Relaxed crystal structures

PtAlO2 (R-3m), relaxed in r2SCAN:
{"group": "R-3m", "cell": {"a": 2.828, "c": 18.027}, "sites": [["Pt", "3a", 0, 0, 0], ["Al", "3b", 0, 0, 0.5], ["O", "6c", 0, 0, 0.1135]]}

Pt2AlO2 (P-3m1), relaxed in r2SCAN:
{"group": "P-3m1", "cell": {"a": 2.802, "c": 8.486}, "sites": [["Al", "1a", 0, 0, 0], ["O", "2d", "1/3", "2/3", 0.1137], ["Pt", "2d", "1/3", "2/3", 0.3659]]}

Pt7Al3O6 (P-3m1), relaxed in r2SCAN:
{"group": "P-3m1", "cell": {"a": 2.81, "c": 27.309}, "sites": [["Pt", "1a", 0, 0, 0], ["Pt", "2d", "1/3", "2/3", 0.0828], ["Pt", "2d", "2/3", "1/3", 0.166], ["O", "2d", "2/3", "1/3", 0.2446], ["Al", "2c", 0, 0, 0.279], ["O", "2d", "1/3", "2/3", 0.3151], ["Pt", "2d", "1/3", "2/3", 0.3896], ["O", "2d", "1/3", "2/3", 0.4647], ["Al", "1b", 0, 0, 0.5]]}

Pt5Al2O4 (P-3m1), relaxed in r2SCAN:
{"group": "P-3m1", "cell": {"a": 2.773, "c": 19.731}, "sites": [["Pt", "2d", "1/3", "2/3", 0.06], ["Pt", "2d", "1/3", "2/3", 0.1884], ["O", "2d", "1/3", "2/3", 0.2981], ["Al", "2d", "2/3", "1/3", 0.3459], ["O", "2c", 0, 0, 0.3968], ["Pt", "1b", 0, 0, 0.5]]}

Pt7Al3O6 (P-3m1), relaxed in r2SCAN:
{"group": "P-3m1", "cell": {"a": 2.782, "c": 28.125}, "sites": [["Pt", "1a", 0, 0, 0], ["Pt", "2d", "2/3", "1/3", 0.0832], ["Pt", "2d", "2/3", "1/3", 0.1735], ["O", "2d", "2/3", "1/3", 0.2513], ["Al", "2c", 0, 0, 0.2844], ["O", "2d", "1/3", "2/3", 0.3204], ["Pt", "2d", "1/3", "2/3", 0.3923], ["O", "2d", "1/3", "2/3", 0.4655], ["Al", "1b", 0, 0, 0.5]]}

Pt7Al3O6 (R-3m), relaxed in r2SCAN:
{"group": "R-3m", "cell": {"a": 2.783, "c": 84.322}, "sites": [["Pt", "3a", 0, 0, 0], ["Pt", "6c", 0, 0, 0.361], ["Pt", "6c", 0, 0, 0.3911], ["O", "6c", 0, 0, 0.4171], ["Al", "6c", 0, 0, 0.0947], ["O", "6c", 0, 0, 0.7735], ["Pt", "6c", 0, 0, 0.7974], ["O", "6c", 0, 0, 0.8218], ["Al", "3b", 0, 0, 0.5]]}

Pt7Al3O6 (P3m1), relaxed in r2SCAN:
{"group": "P3m1", "cell": {"a": 2.77, "c": 28.549}, "sites": [["Pt", "1b", "1/3", "2/3", 0], ["Pt", "1b", "1/3", "2/3", 0.0886], ["Pt", "1c", "2/3", "1/3", 0.1726], ["Pt", "1c", "2/3", "1/3", 0.266], ["Pt", "1c", "2/3", "1/3", 0.355], ["O", "1c", "2/3", "1/3", 0.433], ["Al", "1a", 0, 0, 0.4653], ["O", "1b", "1/3", "2/3", 0.5013], ["Pt", "1b", "1/3", "2/3", 0.5719], ["O", "1b", "1/3", "2/3", 0.6441], ["Al", "1a", 0, 0, 0.6782], ["O", "1c", "2/3", "1/3", 0.7124], ["Pt", "1c", "2/3", "1/3", 0.7844], ["O", "1c", "2/3", "1/3", 0.8552], ["Al", "1a", 0, 0, 0.8908], ["O", "1b", "1/3", "2/3", 0.9235]]}

Pt5Al2O4 (R-3m), relaxed in r2SCAN:
{"group": "R-3m", "cell": {"a": 2.773, "c": 59.21}, "sites": [["Pt", "6c", 0, 0, 0.6867], ["Pt", "6c", 0, 0, 0.7295], ["O", "6c", 0, 0, 0.7661], ["Al", "6c", 0, 0, 0.1153], ["O", "6c", 0, 0, 0.4657], ["Pt", "3b", 0, 0, 0.5]]}

Pt5Al2O4 (R3m), relaxed in r2SCAN:
{"group": "R3m", "cell": {"a": 2.773, "c": 59.21}, "sites": [["Pt", "3a", 0, 0, 0.6039], ["Pt", "3a", 0, 0, 0.6467], ["Pt", "3a", 0, 0, 0.3534], ["Pt", "3a", 0, 0, 0.3962], ["O", "3a", 0, 0, 0.4328], ["Al", "3a", 0, 0, 0.782], ["O", "3a", 0, 0, 0.1324], ["Pt", "3a", 0, 0, 0.1667], ["O", "3a", 0, 0, 0.2011], ["Al", "3a", 0, 0, 0.8848], ["O", "3a", 0, 0, 0.5673]]}

Pt5Al2O4 (P3m1), relaxed in r2SCAN:
{"group": "P3m1", "cell": {"a": 2.781, "c": 19.475}, "sites": [["Pt", "1a", 0, 0, 0], ["Pt", "1a", 0, 0, 0.1301], ["Pt", "1b", "1/3", "2/3", 0.2502], ["Pt", "1c", "2/3", "1/3", 0.369], ["O", "1c", "2/3", "1/3", 0.479], ["Al", "1a", 0, 0, 0.5279], ["O", "1b", "1/3", "2/3", 0.5787], ["Pt", "1b", "1/3", "2/3", 0.6837], ["O", "1b", "1/3", "2/3", 0.7878], ["Al", "1c", "2/3", "1/3", 0.8398], ["O", "1a", 0, 0, 0.8876]]}
